Relaxed structures: Li2MoF6

Biaxial strain was applied to Li2MoF6 in the (0001) plane. Positive strain is tensile. The atoms and the rest of the lattice relaxed, so that the only stress is the imposed one.

Li2MoF6 (P312), spin-polarized, relaxed in OFR2 (VASP):
{"group": "P312", "cell": {"a": 5.055, "c": 4.43}, "sites": [["F", "6l", 0.3273, 0.003, 0.2411], ["Li", "1d", "1/3", "2/3", 0.5], ["Li", "1e", "2/3", "1/3", 0], ["Mo", "1a", 0, 0, 0]]}

Li2MoF6 (P312), spin-polarized, relaxed in WC (SIESTA):
{"group": "P312", "cell": {"a": 5.123, "c": 4.43}, "sites": [["F", "6l", 0.3248, 0.0038, 0.2393], ["Li", "1d", "1/3", "2/3", 0.5], ["Li", "1e", "2/3", "1/3", 0], ["Mo", "1a", 0, 0, 0]]}

Li2MoF6 (P312), -0.5% biaxial strain in the (0001) plane, spin-polarized, relaxed in r2SCAN (VASP):
{"group": "P312", "cell": {"a": 5.035, "c": 4.457}, "sites": [["F", "6l", 0.3287, 0.0025, 0.2402], ["Li", "1d", "1/3", "2/3", 0.5], ["Li", "1e", "2/3", "1/3", 0], ["Mo", "1a", 0, 0, 0]]}

Li2MoF6 (P312), -0.5% biaxial strain in the (0001) plane, spin-polarized, relaxed in PBEsol (VASP):
{"group": "P312", "cell": {"a": 5.07, "c": 4.489}, "sites": [["F", "6l", 0.3259, 0.0027, 0.2373], ["Li", "1d", "1/3", "2/3", 0.5], ["Li", "1e", "2/3", "1/3", 0], ["Mo", "1a", 0, 0, 0]]}

Li2MoF6 (P312), -0.5% biaxial strain in the (0001) plane, spin-polarized, relaxed in OFR2 (VASP):
{"group": "P312", "cell": {"a": 5.03, "c": 4.449}, "sites": [["F", "6l", 0.3282, 0.0031, 0.241], ["Li", "1d", "1/3", "2/3", 0.5], ["Li", "1e", "2/3", "1/3", 0], ["Mo", "1a", 0, 0, 0]]}

Li2MoF6 (P312), -0.5% biaxial strain in the (0001) plane, spin-polarized, relaxed in WC (SIESTA):
{"group": "P312", "cell": {"a": 5.098, "c": 4.45}, "sites": [["F", "6l", 0.3255, 0.0036, 0.2393], ["Li", "1d", "1/3", "2/3", 0.5], ["Li", "1e", "2/3", "1/3", 0], ["Mo", "1a", 0, 0, 0]]}

Li2MoF6 (P312), -1% biaxial strain in the (0001) plane, spin-polarized, relaxed in r2SCAN (VASP):
{"group": "P312", "cell": {"a": 5.01, "c": 4.513}, "sites": [["F", "6l", 0.3278, 0.0028, 0.2419], ["Li", "1d", "1/3", "2/3", 0.5], ["Li", "1e", "2/3", "1/3", 0], ["Mo", "1a", 0, 0, 0]]}

Li2MoF6 (P312), -1% biaxial strain in the (0001) plane, spin-polarized, relaxed in PBEsol (VASP):
{"group": "P312", "cell": {"a": 5.045, "c": 4.509}, "sites": [["F", "6l", 0.3266, 0.0027, 0.2375], ["Li", "1d", "1/3", "2/3", 0.5], ["Li", "1e", "2/3", "1/3", 0], ["Mo", "1a", 0, 0, 0]]}

Li2MoF6 (P312), -1% biaxial strain in the (0001) plane, spin-polarized, relaxed in OFR2 (VASP):
{"group": "P312", "cell": {"a": 5.005, "c": 4.51}, "sites": [["F", "6l", 0.3273, 0.0033, 0.2422], ["Li", "1d", "1/3", "2/3", 0.5], ["Li", "1e", "2/3", "1/3", 0], ["Mo", "1a", 0, 0, 0]]}

Li2MoF6 (P312), -1% biaxial strain in the (0001) plane, spin-polarized, relaxed in WC (SIESTA):
{"group": "P312", "cell": {"a": 5.072, "c": 4.468}, "sites": [["F", "6l", 0.3263, 0.0036, 0.2395], ["Li", "1d", "1/3", "2/3", 0.5], ["Li", "1e", "2/3", "1/3", 0], ["Mo", "1a", 0, 0, 0]]}

Li2MoF6 (P312), -1.5% biaxial strain in the (0001) plane, spin-polarized, relaxed in r2SCAN (VASP):
{"group": "P312", "cell": {"a": 4.984, "c": 4.532}, "sites": [["F", "6l", 0.3286, 0.0029, 0.2419], ["Li", "1d", "1/3", "2/3", 0.5], ["Li", "1e", "2/3", "1/3", 0], ["Mo", "1a", 0, 0, 0]]}

Li2MoF6 (P312), -1.5% biaxial strain in the (0001) plane, spin-polarized, relaxed in PBEsol (VASP):
{"group": "P312", "cell": {"a": 5.019, "c": 4.53}, "sites": [["F", "6l", 0.3273, 0.0027, 0.2377], ["Li", "1d", "1/3", "2/3", 0.5], ["Li", "1e", "2/3", "1/3", 0], ["Mo", "1a", 0, 0, 0]]}

Li2MoF6 (P312), -1.5% biaxial strain in the (0001) plane, spin-polarized, relaxed in OFR2 (VASP):
{"group": "P312", "cell": {"a": 4.98, "c": 4.529}, "sites": [["F", "6l", 0.3282, 0.0033, 0.2423], ["Li", "1d", "1/3", "2/3", 0.5], ["Li", "1e", "2/3", "1/3", 0], ["Mo", "1a", 0, 0, 0]]}

Li2MoF6 (P312), -1.5% biaxial strain in the (0001) plane, spin-polarized, relaxed in WC (SIESTA):
{"group": "P312", "cell": {"a": 5.047, "c": 4.489}, "sites": [["F", "6l", 0.3272, 0.0037, 0.2395], ["Li", "1d", "1/3", "2/3", 0.5], ["Li", "1e", "2/3", "1/3", 0], ["Mo", "1a", 0, 0, 0]]}

Li2MoF6 (P312), -1.5% biaxial strain in the (0001) plane, other dimensions held, spin-polarized, relaxed in r2SCAN (VASP):
{"group": "P312", "cell": {"a": 4.984, "c": 4.44}, "sites": [["F", "6l", 0.3297, 0.0029, 0.2444], ["Li", "1d", "1/3", "2/3", 0.5], ["Li", "1e", "2/3", "1/3", 0], ["Mo", "1a", 0, 0, 0]]}

Li2MoF6 (P312), -1.5% biaxial strain in the (0001) plane, other dimensions held, spin-polarized, relaxed in PBEsol (VASP):
{"group": "P312", "cell": {"a": 5.019, "c": 4.469}, "sites": [["F", "6l", 0.328, 0.0026, 0.2393], ["Li", "1d", "1/3", "2/3", 0.5], ["Li", "1e", "2/3", "1/3", 0], ["Mo", "1a", 0, 0, 0]]}

Li2MoF6 (P312), -1.5% biaxial strain in the (0001) plane, other dimensions held, spin-polarized, relaxed in WC (SIESTA):
{"group": "P312", "cell": {"a": 5.047, "c": 4.43}, "sites": [["F", "6l", 0.3278, 0.0039, 0.2412], ["Li", "1d", "1/3", "2/3", 0.5], ["Li", "1e", "2/3", "1/3", 0], ["Mo", "1a", 0, 0, 0]]}
